Relaxed structures from a DFT study of an O vacancy near the interface of amorphous Al2O3 on amorphous InGaZn4O7

They can include metastable forms and reference structures, such as a clean host or a free molecule. Learned potentials proposed many of the starting structures, and made any amorphous part.

A reaction's end (Al52Ga11H2In11O154Zn44, charge +2), relaxed in r2SCAN:
274
Lattice="11 0 0 0 11 0 0 0 25.5228" pbc="T T T"
O 2.204 0.323 0.013
Al 3.644 1.355 0.036
Zn 3.601 4.382 0.059
Zn 0.571 1.33 0.183
O 5.548 3.909 0.166
O 8.581 7.761 0.193
Al 10.704 4.591 0.345
Zn 2.352 6.901 0.259
Zn 10.549 7.907 0.435
Zn 5.107 8.655 0.369
Ga 6.666 0.51 0.512
O 7.022 9.74 0.594
In 7.573 5.832 0.65
O 3.22 8.816 0.775
Zn 8.626 2.336 1.402
O 2.997 5.599 1.448
O 6.016 7.211 1.432
O 3.967 1.886 1.698
O 10.422 1.567 1.814
O 6.886 1.37 2.127
O 7.759 4.003 2.055
O 10.845 4.487 2.138
O 0.823 7.626 2.117
In 7.729 8.461 2.137
In 5.718 3.202 2.257
Zn 4.463 6.538 2.371
Zn 1.333 5.74 2.539
O 8.69 6.62 2.606
Zn 2.339 8.877 2.571
Zn 10.636 10.905 2.755
Ga 3.036 0.958 3.007
O 9.502 9.364 3.014
O 1.642 10.681 2.995
Zn 0.305 2.798 3.151
O 4.875 4.887 3.305
Zn 10.436 7.66 3.519
O 3.766 7.912 3.619
In 8.898 4.827 3.651
O 6.923 9.576 3.695
Zn 6.291 0.624 3.841
O 2.132 2.414 3.793
O 4.364 10.989 3.83
O 5.471 2.509 4.368
O 1.906 5.474 4.433
Zn 5.209 8.981 4.434
In 3.399 3.861 4.579
O 10.155 3.383 4.696
Ga 8.622 10.006 4.652
O 10.259 0.173 4.796
Zn 5.72 5.769 4.818
O 0.916 8.415 4.865
Zn 1.071 10.376 4.978
O 9.889 6.359 5.096
Zn 2.587 7.296 5.062
O 7.526 5.017 5.301
O 7.635 0.441 5.385
O 6.323 7.384 5.612
Zn 4.227 0.533 5.696
In 0.325 4.849 5.726
Zn 9.377 1.569 5.917
O 8.867 8.679 5.942
O 4.584 4.669 6.046
Ga 8.098 6.863 5.967
O 2.361 0.192 6.175
In 6.396 3.247 6.153
O 4.962 9.74 6.226
O 1.712 3.538 6.632
In 10.761 8.035 6.583
O 3.231 7.667 6.849
Zn 6.567 10.778 6.881
O 5.341 1.456 7.037
Zn 1.405 1.61 6.953
O 8.163 2.516 7.149
Zn 5.288 8.094 7.221
O 0.455 6.18 7.432
Zn 2.817 9.583 7.368
O 10.626 1.409 7.616
O 0.845 9.28 7.784
Zn 4.543 5.096 7.909
O 8.531 6.829 7.851
O 6.1 3.995 8.205
Zn 2.171 6.819 8.194
O 6.674 9.653 8.438
Zn 9.637 2.863 8.535
Ga 1.835 3.78 8.474
Zn 4.162 1.243 8.559
O 5.498 6.725 8.598
Zn 0.006 10.782 8.636
Zn 6.922 2.321 8.735
Zn 7.125 5.57 8.831
O 2.458 2.089 8.889
Zn 10.107 5.734 8.909
O 3.778 10.343 8.921
O 2.968 5.085 9.054
In 8.176 8.475 9.181
O 0.245 3.978 9.358
O 8.639 4.506 9.391
O 9.433 10.085 9.698
O 5.647 1.405 9.943
O 2.573 7.617 9.908
Zn 5.616 10.294 9.998
O 8.484 2.029 10.072
Zn 4.616 7.156 10.236
O 10.504 7.061 10.285
O 1.066 10.957 10.311
In 2.796 9.659 10.665
Ga 8.482 0.336 10.755
O 7.446 7.35 10.79
In 2.081 1.68 10.981
Ga 1.154 7.2 11.034
Ga 8.357 3.662 11.094
Zn 3.367 4.981 11.095
O 4.769 8.822 11.167
Zn 0.318 4.383 11.312
Ga 5.364 2.477 11.408
O 6.523 3.971 11.405
Zn 10.742 9.927 11.395
O 7.117 10.342 11.448
O 3.644 3.135 11.459
H 4.604 5.999 11.496
O 3.453 0.306 11.815
Zn 9.094 6.976 11.772
O 9.54 4.911 11.864
O 1.691 5.691 12.036
O 1.292 8.765 11.984
O 0.637 2.656 12.115
Zn 6.443 8.493 12.091
O 9.625 0.38 12.228
O 9.585 8.705 12.664
O 8.4 2.647 12.911
Zn 6.814 5.098 12.936
H 3.461 7.607 13.031
O 5.587 1.628 13.13
Ga 10.144 1.997 13.136
Zn 8.317 10.05 13.202
Al 4.098 0.498 13.416
O 8.1 6.278 13.649
Zn 0.212 8.582 13.677
Zn 9.728 5.241 13.811
O 3.003 7.449 13.867
Al 1.934 5.941 14.021
O 6.689 8.53 14.025
Ga 7.106 2.266 14.186
Zn 1.563 2.639 14.159
Zn 4.331 3.183 14.163
O 2.747 4.361 14.204
O 0.209 6.657 14.15
O 0.215 1.153 14.317
O 3.169 1.599 14.321
O 4.341 9.96 14.321
O 10.556 3.672 14.415
O 6.218 4.004 14.398
O 7.301 10.928 14.592
O 1.39 9.624 14.819
Al 7.684 7.394 14.998
Al 3.011 8.917 14.962
Al 5.945 9.842 15.183
Al 0.438 10.973 15.526
O 7.894 1.98 15.853
O 1.756 5.967 15.892
O 9.219 7.766 15.859
O 9.752 10.397 15.914
O 4.332 5.682 15.992
Al 0.127 6.761 16.007
Al 8.228 0.276 16.069
Al 10.802 3.778 16.145
Al 5.919 4.817 16.081
O 6.771 6.458 16.146
O 4.599 3.242 16.183
Al 2.958 4.436 16.151
O 1.522 3.227 16.259
O 5.412 0.193 16.534
O 10.14 5.41 16.582
O 3.271 8.356 16.583
O 6.566 8.967 16.625
O 0.914 0.539 17.036
O 7.42 4.242 17.023
O 0.416 8.222 17.043
Al 9.807 8.98 16.998
Al 4.878 1.792 17.142
O 9.889 2.901 17.297
Al 3.589 6.478 17.44
Al 1.649 1.98 17.548
Al 7.99 2.615 17.594
Al 8.642 5.374 17.593
Al 6.472 7.479 17.746
O 7.803 0.055 17.772
Al 1.994 8.647 17.826
O 3.318 1.52 17.942
O 3.062 4.744 17.924
Al 6.149 10.279 17.963
O 6.204 2.378 18.221
O 5.11 6.513 18.408
O 7.847 6.646 18.524
O 2.486 7.199 18.63
O 9.534 9.457 18.677
O 2.272 10.042 18.822
O 1.136 2.932 18.939
O 5.948 8.821 18.993
O 8.81 1.943 19.149
Al 10.245 3.089 19.147
O 9.219 4.602 19.138
O 5.152 0.16 19.315
Al 8.993 0.176 19.282
Al 3.384 0.341 19.263
Al 2.535 4.187 19.49
Al 5.779 3.124 19.745
O 3.977 3.123 20.104
O 6.504 4.718 20.071
O 1.164 5.3 20.069
Al 5.233 5.949 20.084
O 0.766 8.416 20.136
Al 10.038 8.525 20.079
Al 8.206 5.653 20.174
O 10.717 0.274 20.266
Al 2.057 6.965 20.334
Al 1.225 10.148 20.421
O 9.344 7.027 20.474
Al 5.061 8.669 20.544
O 3.607 5.598 20.632
O 7.79 10.8 20.567
O 2.491 0.422 20.791
Al 6.149 0.367 20.879
O 10.576 3.045 20.972
O 3.333 8.356 20.967
O 5.939 2.09 21.163
O 5.893 7.195 21.169
Al 0.607 4.386 21.441
O 5.321 10 21.647
Al 10.778 1.439 21.691
O 9.567 9.21 21.662
Al 4.282 2.647 21.855
O 8.401 5.571 22.04
O 2.222 3.779 22.061
O 1.857 6.645 22.139
Al 9.052 7.316 22.204
Al 8.43 10.488 22.246
O 0.987 10.075 22.361
O 9.261 1.136 22.531
Al 3.319 5.355 22.514
Al 2.385 0.326 22.585
Al 2.995 8.095 22.738
O 3.993 1.16 22.777
O 4.744 4.105 22.812
O 6.859 0.335 22.99
O 1.104 1.621 22.951
O 10.819 4.832 22.979
O 7.657 7.968 23.007
Al 5.999 7.249 23.078
O 4.237 6.858 23.152
Al 8.984 4.593 23.346
O 10.454 7.509 23.293
O 7.58 3.396 23.396
Al 10.643 9.328 23.382
Al 5.096 10.577 23.385
Al 7.92 1.676 23.548
O 3.287 9.861 23.495
Al 0.831 6.372 23.654
Al 1.675 3.274 23.783
O 8.99 9.962 23.915
Al 6.068 4.237 23.994
O 2.323 5.119 24.108
O 5.782 8.888 24.097
O 6.553 5.905 24.206
O 1.95 7.888 24.209
Al 7.729 8.901 24.57
O 3.054 2.745 24.755
Al 2.141 9.577 25.016
O 5.072 0.417 25.091
O 0.425 3.17 25.114
O 9.095 4.747 25.131
O 0.32 9.559 25.099
O 8.028 1.492 25.276
O 0.382 6.156 25.436

A reaction's end (Al52Ga11H2In11O154Zn44, charge +2), relaxed in r2SCAN:
274
Lattice="11 0 0 0 11 0 0 0 25.5228" pbc="T T T"
O 2.197 0.322 0.01
Al 3.637 1.355 0.04
Zn 3.592 4.388 0.051
Zn 0.562 1.325 0.17
O 5.538 3.9 0.169
O 8.572 7.756 0.185
Al 10.691 4.584 0.35
Zn 2.312 6.923 0.305
Zn 10.534 7.903 0.427
Zn 5.103 8.646 0.383
Ga 6.66 0.502 0.52
O 7.015 9.733 0.595
In 7.566 5.825 0.653
O 3.218 8.823 0.782
Zn 8.63 2.322 1.401
O 2.999 5.596 1.445
O 6.019 7.204 1.44
O 3.971 1.878 1.702
O 10.428 1.559 1.814
O 6.891 1.366 2.132
O 7.762 3.991 2.052
O 10.845 4.475 2.145
O 0.856 7.609 2.097
In 7.744 8.455 2.131
In 5.718 3.188 2.254
Zn 4.467 6.52 2.371
Zn 1.346 5.715 2.546
O 8.7 6.61 2.589
Zn 2.353 8.876 2.585
Zn 10.672 10.895 2.748
Ga 3.057 0.949 3.02
O 9.53 9.358 2.992
O 1.664 10.676 3.009
Zn 0.328 2.773 3.151
O 4.875 4.862 3.3
Zn 10.464 7.659 3.496
In 8.939 4.81 3.621
O 3.789 7.908 3.611
O 6.954 9.595 3.67
O 2.152 2.404 3.807
O 4.394 10.98 3.83
Zn 6.326 0.622 3.855
O 5.479 2.492 4.388
O 1.937 5.461 4.429
Zn 5.233 8.999 4.389
In 3.422 3.844 4.61
Ga 8.652 10.009 4.633
O 10.186 3.366 4.696
O 10.291 0.173 4.785
Zn 5.757 5.741 4.787
O 0.943 8.409 4.836
O 9.938 6.345 5.047
Zn 2.601 7.287 5.043
Zn 1.096 10.366 5.009
O 7.566 5.001 5.27
O 7.66 0.416 5.402
O 6.373 7.377 5.513
Zn 4.294 0.535 5.699
In 0.356 4.835 5.714
Zn 9.405 1.567 5.896
Ga 8.145 6.857 5.894
O 8.909 8.674 5.901
In 6.438 3.248 6.147
O 4.63 4.665 6.057
O 2.424 0.19 6.179
O 5.03 9.738 6.208
O 1.771 3.528 6.609
In 10.799 8.001 6.558
O 3.238 7.691 6.821
Zn 1.442 1.603 6.921
Zn 6.619 10.73 6.926
O 5.394 1.438 7.074
O 8.189 2.494 7.123
Zn 5.278 8.044 7.092
O 0.54 6.166 7.405
Zn 2.835 9.586 7.393
O 10.671 1.447 7.602
O 8.67 6.825 7.74
O 0.834 9.35 7.694
Zn 4.625 5.073 7.937
O 6.202 4.022 8.207
Zn 2.265 6.821 8.213
Ga 1.881 3.765 8.447
Zn 9.656 2.86 8.508
O 5.556 6.727 8.465
O 6.742 9.616 8.511
Zn 4.171 1.194 8.561
Zn 0.037 10.819 8.637
Zn 6.924 2.287 8.697
Zn 7.264 5.612 8.774
O 2.492 2.08 8.892
Zn 10.197 5.737 8.879
O 3.031 5.071 9.033
O 3.858 10.28 8.963
In 8.4 8.496 9.072
O 8.75 4.479 9.326
O 0.333 4.011 9.383
O 9.476 10.153 9.71
O 5.627 1.457 9.94
O 2.403 7.61 9.92
O 8.473 2.048 10.049
Zn 5.614 7.621 10.105
Zn 5.661 10.354 10.079
O 10.369 7.133 10.238
O 1.116 10.945 10.285
O 7.481 7.124 10.397
In 2.78 9.567 10.659
Ga 8.492 0.377 10.799
In 2.093 1.658 10.984
Ga 8.355 3.688 11.015
Zn 3.051 4.921 10.991
Ga 1.008 7.26 11.041
Zn 0.264 4.379 11.333
O 4.718 8.725 11.281
Ga 5.373 2.529 11.397
O 6.527 4.032 11.408
Zn 10.732 10.014 11.44
O 7.078 10.438 11.409
O 3.645 3.181 11.471
H 4.989 5.542 11.59
Zn 8.914 7.014 11.723
O 3.466 0.256 11.784
H 4.525 6.118 11.791
O 9.488 4.945 11.859
O 1.623 5.745 12.027
O 1.162 8.8 12.023
O 0.659 2.67 12.124
O 9.672 0.449 12.204
O 9.407 8.694 12.649
O 8.358 2.687 12.921
Zn 7.815 9.716 13.05
O 5.568 1.63 13.102
Ga 10.116 2.02 13.137
Zn 7.068 4.909 13.061
Zn 4.821 8.215 13.101
Al 4.074 0.534 13.382
O 8.121 6.322 13.674
Zn 0.02 8.619 13.697
Zn 9.834 5.381 13.794
O 3.118 7.532 13.846
Zn 1.532 2.72 14.131
Al 2.069 6.087 14.069
O 6.46 8.455 14.123
O 3.129 1.648 14.246
Ga 7.083 2.181 14.181
Zn 4.311 3.217 14.151
O 2.751 4.431 14.21
O 0.288 6.721 14.228
O 4.278 9.982 14.312
O 0.167 1.249 14.383
O 10.539 3.744 14.388
O 6.209 3.944 14.441
O 7.215 10.846 14.602
O 1.28 9.644 14.801
Al 7.623 7.389 15.034
Al 2.878 8.913 14.956
Al 5.84 9.872 15.309
Al 0.391 0.014 15.533
O 7.87 1.927 15.842
O 9.133 7.82 15.872
O 9.738 10.412 15.945
Al 8.19 0.221 16.048
O 4.351 5.67 16.015
O 1.851 6.03 15.976
Al 10.772 3.779 16.122
Al 5.921 4.792 16.107
Al 0.214 6.749 16.076
O 4.556 3.222 16.185
Al 2.969 4.425 16.168
O 6.774 6.427 16.193
O 1.503 3.255 16.255
O 5.347 0.181 16.581
O 10.155 5.433 16.592
O 3.233 8.441 16.59
O 6.498 8.959 16.691
O 0.927 0.54 17.039
O 7.429 4.214 17.022
Al 9.786 8.985 17.007
O 0.395 8.229 17.075
Al 4.847 1.797 17.172
O 9.872 2.901 17.282
Al 3.545 6.471 17.436
Al 1.629 1.997 17.546
Al 7.985 2.582 17.58
Al 8.63 5.375 17.592
O 7.77 0.046 17.771
Al 6.448 7.475 17.791
O 3.065 4.73 17.945
Al 1.98 8.678 17.852
O 3.293 1.536 17.971
Al 6.125 10.276 18.025
O 6.188 2.376 18.224
O 5.07 6.529 18.426
O 7.826 6.63 18.548
O 2.465 7.212 18.633
O 9.514 9.457 18.69
O 1.114 2.939 18.941
O 2.253 10.06 18.86
O 8.805 1.934 19.137
Al 10.232 3.09 19.144
O 9.213 4.602 19.137
O 5.949 8.821 19.054
O 5.13 0.171 19.348
Al 8.977 0.17 19.285
Al 3.361 0.362 19.295
Al 2.526 4.186 19.511
Al 5.769 3.117 19.756
O 3.966 3.112 20.119
O 6.487 4.712 20.073
O 1.149 5.304 20.074
Al 5.213 5.941 20.092
O 0.753 8.421 20.149
Al 10.026 8.522 20.087
Al 8.197 5.646 20.178
O 10.699 0.273 20.28
Al 2.04 6.969 20.342
Al 1.207 10.155 20.445
O 9.341 7.02 20.483
O 3.587 5.589 20.642
Al 5.043 8.657 20.578
O 7.774 10.803 20.574
O 2.466 0.439 20.82
Al 6.136 0.364 20.917
O 10.557 3.045 20.974
O 3.315 8.349 20.985
O 5.932 2.092 21.181
O 5.871 7.177 21.19
Al 0.588 4.387 21.443
Al 10.764 1.442 21.698
O 9.553 9.206 21.669
O 5.302 9.993 21.671
Al 4.272 2.642 21.869
O 8.387 5.566 22.044
O 2.203 3.775 22.06
O 1.841 6.644 22.149
Al 9.04 7.312 22.211
Al 8.423 10.487 22.249
O 0.972 10.075 22.379
O 9.248 1.136 22.537
Al 3.301 5.351 22.521
Al 2.368 0.328 22.609
O 3.982 1.157 22.796
O 4.727 4.102 22.823
Al 2.978 8.086 22.756
O 6.845 0.332 22.99
O 1.083 1.621 22.969
O 10.803 4.83 22.984
O 7.642 7.963 23.01
Al 5.985 7.239 23.09
O 4.22 6.85 23.168
Al 8.971 4.588 23.35
O 10.441 7.506 23.304
O 7.566 3.392 23.401
Al 10.63 9.325 23.392
Al 5.08 10.567 23.403
O 3.272 9.854 23.508
Al 7.906 1.673 23.552
Al 0.82 6.366 23.665
Al 1.659 3.276 23.789
O 8.976 9.961 23.92
Al 6.057 4.232 23.999
O 2.301 5.11 24.109
O 5.769 8.88 24.107
O 6.543 5.897 24.214
O 1.935 7.882 24.227
Al 7.715 8.896 24.57
O 3.038 2.745 24.764
Al 2.132 9.574 25.026
O 5.065 0.413 25.1
O 0.41 3.167 25.119
O 9.083 4.739 25.134
O 0.308 9.559 25.11
O 8.019 1.484 25.279
O 0.363 6.148 25.443

A reaction's end (Al52Ga11H2In11O154Zn44, charge +2), relaxed in HSE06:
274
Lattice="11 0 0 0 11 0 0 0 25.5228" pbc="T T T"
O 2.203 0.306 0.014
Al 3.64 1.339 0.023
Zn 3.603 4.346 0.055
Zn 0.576 1.333 0.153
O 5.539 3.862 0.156
Zn 2.386 6.865 0.187
O 8.591 7.776 0.192
Al 10.709 4.597 0.321
Zn 10.565 7.907 0.425
Zn 5.116 8.655 0.369
Ga 6.67 0.506 0.488
In 7.601 5.855 0.649
O 7.022 9.737 0.585
O 3.217 8.794 0.745
Zn 8.649 2.321 1.377
O 3.027 5.605 1.422
O 6.039 7.22 1.428
O 3.987 1.876 1.68
O 10.456 1.571 1.814
O 7.795 3.997 2.041
O 6.901 1.371 2.099
O 10.88 4.495 2.109
O 0.835 7.627 2.12
In 7.757 8.47 2.125
In 5.759 3.2 2.236
Zn 4.485 6.538 2.359
Zn 1.367 5.749 2.512
Zn 2.359 8.872 2.545
O 8.678 6.616 2.587
Zn 10.686 10.917 2.763
Ga 3.078 0.97 3.005
O 9.534 9.377 3.006
O 1.694 10.689 3.015
Zn 0.358 2.816 3.136
O 4.921 4.883 3.282
Zn 10.483 7.694 3.531
In 8.96 4.828 3.611
O 3.802 7.925 3.607
O 6.97 9.589 3.677
O 4.415 0.018 3.834
Zn 6.351 0.641 3.83
O 2.2 2.437 3.801
O 5.543 2.528 4.362
O 1.965 5.481 4.416
Zn 5.24 9.02 4.394
In 3.466 3.892 4.558
Ga 8.672 10.008 4.642
O 10.236 3.432 4.679
O 10.309 0.186 4.796
Zn 5.808 5.741 4.798
O 0.981 8.44 4.883
O 9.966 6.37 5.045
Zn 1.126 10.399 4.998
Zn 2.636 7.307 5.06
O 7.607 5.007 5.268
O 7.68 0.419 5.386
O 6.419 7.382 5.543
Zn 4.269 0.549 5.69
In 0.397 4.876 5.712
Zn 9.415 1.553 5.932
Ga 8.194 6.864 5.895
O 8.965 8.689 5.922
O 4.637 4.677 6.039
In 6.457 3.244 6.141
O 2.413 0.22 6.218
O 4.992 9.74 6.219
In 10.85 8.034 6.59
O 1.764 3.576 6.667
Zn 1.449 1.663 6.944
O 3.271 7.68 6.858
Zn 6.598 10.761 6.878
O 5.375 1.448 7.043
O 8.198 2.499 7.132
Zn 5.342 8.051 7.12
O 0.563 6.197 7.416
Zn 2.895 9.595 7.374
O 10.682 1.448 7.624
O 8.697 6.829 7.744
O 0.887 9.33 7.786
Zn 4.642 5.133 7.921
O 6.212 4.054 8.149
Zn 2.274 6.861 8.267
O 6.775 9.595 8.432
Ga 1.911 3.818 8.496
O 5.601 6.748 8.521
Zn 4.183 1.272 8.555
Zn 9.679 2.848 8.569
Zn 7.308 5.597 8.745
Zn 0.048 10.829 8.661
Zn 6.988 2.399 8.751
O 2.518 2.131 8.95
Zn 10.216 5.728 8.916
In 8.44 8.508 9.038
O 3.888 10.306 9.01
O 3.072 5.117 9.087
O 0.357 4.036 9.411
O 8.759 4.461 9.372
O 9.468 10.16 9.708
O 5.655 1.504 9.915
Zn 5.71 10.451 9.9
O 2.464 7.68 9.991
O 8.476 2.045 10.101
O 10.447 7.142 10.236
Zn 5.795 7.575 10.207
O 1.08 0.046 10.34
O 7.606 7.152 10.394
In 2.677 9.708 10.642
Ga 8.447 0.356 10.809
In 2.147 1.714 11.048
H 3.763 7.75 11.001
Ga 8.372 3.708 11.122
Zn 3.178 4.955 11.074
Ga 1.043 7.272 11.089
O 7.027 10.324 11.316
Ga 5.421 2.526 11.419
O 6.554 4.005 11.394
Zn 0.309 4.39 11.372
O 4.508 8.284 11.383
O 3.702 3.198 11.509
Zn 10.675 10 11.463
O 3.537 0.256 11.765
Zn 8.991 6.967 11.755
O 9.55 4.974 11.866
O 1.676 5.755 12.024
O 1.146 8.842 12.022
O 0.66 2.658 12.134
O 9.6 0.409 12.224
H 5.016 5.97 12.491
O 9.382 8.672 12.652
O 8.427 2.697 12.898
Zn 6.5 5.284 12.919
Zn 7.732 9.629 13.028
O 5.636 1.629 13.11
Ga 10.134 1.967 13.126
Zn 4.818 7.506 13.281
Al 4.133 0.507 13.391
O 8.014 6.256 13.657
Zn 10.989 8.579 13.724
Zn 9.657 5.256 13.836
O 2.991 7.496 13.901
Ga 7.108 2.396 14.146
Zn 4.289 3.235 14.142
Al 1.971 6.048 14.112
O 6.351 8.325 14.141
O 3.148 1.66 14.154
Zn 1.518 2.686 14.182
O 2.706 4.419 14.236
O 0.203 6.668 14.22
O 4.229 9.984 14.344
O 0.185 1.193 14.356
O 10.536 3.704 14.418
O 6.175 4.029 14.395
O 7.192 10.658 14.607
O 1.236 9.616 14.824
Al 2.853 8.919 14.948
Al 7.593 7.329 15.034
Al 5.781 9.781 15.293
Al 0.358 10.989 15.544
O 7.812 1.881 15.776
O 9.105 7.797 15.858
O 9.704 10.401 15.945
Al 8.123 0.171 15.995
O 4.321 5.674 16.01
O 1.76 5.977 15.991
Al 10.76 3.772 16.144
Al 5.886 4.767 16.106
Al 0.129 6.727 16.065
O 4.556 3.215 16.181
Al 2.933 4.426 16.173
O 6.779 6.379 16.234
O 1.49 3.229 16.269
O 5.333 0.15 16.578
O 10.084 5.405 16.592
O 3.191 8.404 16.583
O 6.443 8.911 16.704
O 0.903 0.534 17.036
O 7.393 4.151 17.002
Al 9.748 8.971 16.995
O 0.346 8.198 17.076
Al 4.837 1.769 17.155
O 9.843 2.87 17.27
Al 3.531 6.473 17.441
Al 1.612 1.977 17.556
Al 7.963 2.518 17.552
Al 8.564 5.332 17.585
O 7.75 0.039 17.74
Al 6.433 7.455 17.811
Al 1.937 8.647 17.838
O 3.06 4.725 17.942
O 3.28 1.515 17.961
Al 6.108 10.251 18.006
O 6.167 2.341 18.22
O 5.045 6.53 18.439
O 7.796 6.592 18.565
O 2.437 7.194 18.631
O 9.484 9.438 18.68
O 2.222 10.036 18.839
O 1.093 2.934 18.934
O 8.787 1.906 19.121
Al 10.202 3.068 19.133
O 9.182 4.574 19.129
O 5.968 8.808 19.069
O 5.107 0.135 19.337
Al 8.957 0.148 19.265
Al 3.344 0.324 19.269
Al 2.515 4.177 19.502
Al 5.751 3.103 19.739
O 3.952 3.111 20.115
O 6.466 4.695 20.069
O 1.148 5.287 20.074
Al 5.203 5.93 20.098
O 0.738 8.407 20.145
Al 10.011 8.509 20.074
Al 8.188 5.629 20.172
O 10.684 0.255 20.263
Al 2.034 6.953 20.336
Al 1.188 10.14 20.427
O 9.328 7.007 20.472
O 3.581 5.581 20.645
Al 5.048 8.644 20.577
O 7.76 10.798 20.561
O 2.455 0.415 20.795
Al 6.119 0.351 20.889
O 10.549 3.026 20.963
O 3.318 8.336 20.97
O 5.914 2.075 21.16
O 5.864 7.162 21.198
Al 0.583 4.365 21.432
Al 10.762 1.421 21.679
O 9.531 9.192 21.652
O 5.303 9.985 21.664
Al 4.27 2.637 21.858
O 8.38 5.558 22.035
O 2.197 3.771 22.061
O 1.842 6.633 22.137
Al 9.03 7.307 22.195
Al 8.417 10.487 22.231
O 0.957 10.077 22.358
O 9.247 1.126 22.521
Al 3.297 5.343 22.514
Al 2.363 0.319 22.582
Al 2.981 8.081 22.731
O 3.97 1.151 22.778
O 4.726 4.089 22.824
O 1.082 1.612 22.947
O 6.845 0.331 22.981
O 10.8 4.827 22.967
O 7.643 7.936 23.024
Al 5.983 7.229 23.094
O 4.216 6.846 23.171
Al 8.971 4.591 23.341
O 10.434 7.502 23.279
O 7.575 3.39 23.4
Al 10.625 9.317 23.373
Al 5.08 10.564 23.386
Al 7.91 1.668 23.532
O 3.267 9.853 23.485
Al 0.806 6.367 23.634
Al 1.657 3.267 23.772
O 8.974 9.955 23.897
Al 6.062 4.223 23.998
O 2.312 5.111 24.107
O 5.774 8.88 24.093
O 6.536 5.888 24.23
O 1.923 7.89 24.184
Al 7.722 8.893 24.561
O 3.016 2.724 24.762
Al 2.129 9.566 24.999
O 5.069 0.406 25.082
O 0.403 3.169 25.091
O 9.095 4.761 25.121
O 0.31 9.558 25.084
O 8.033 1.48 25.256
O 0.385 6.16 25.42
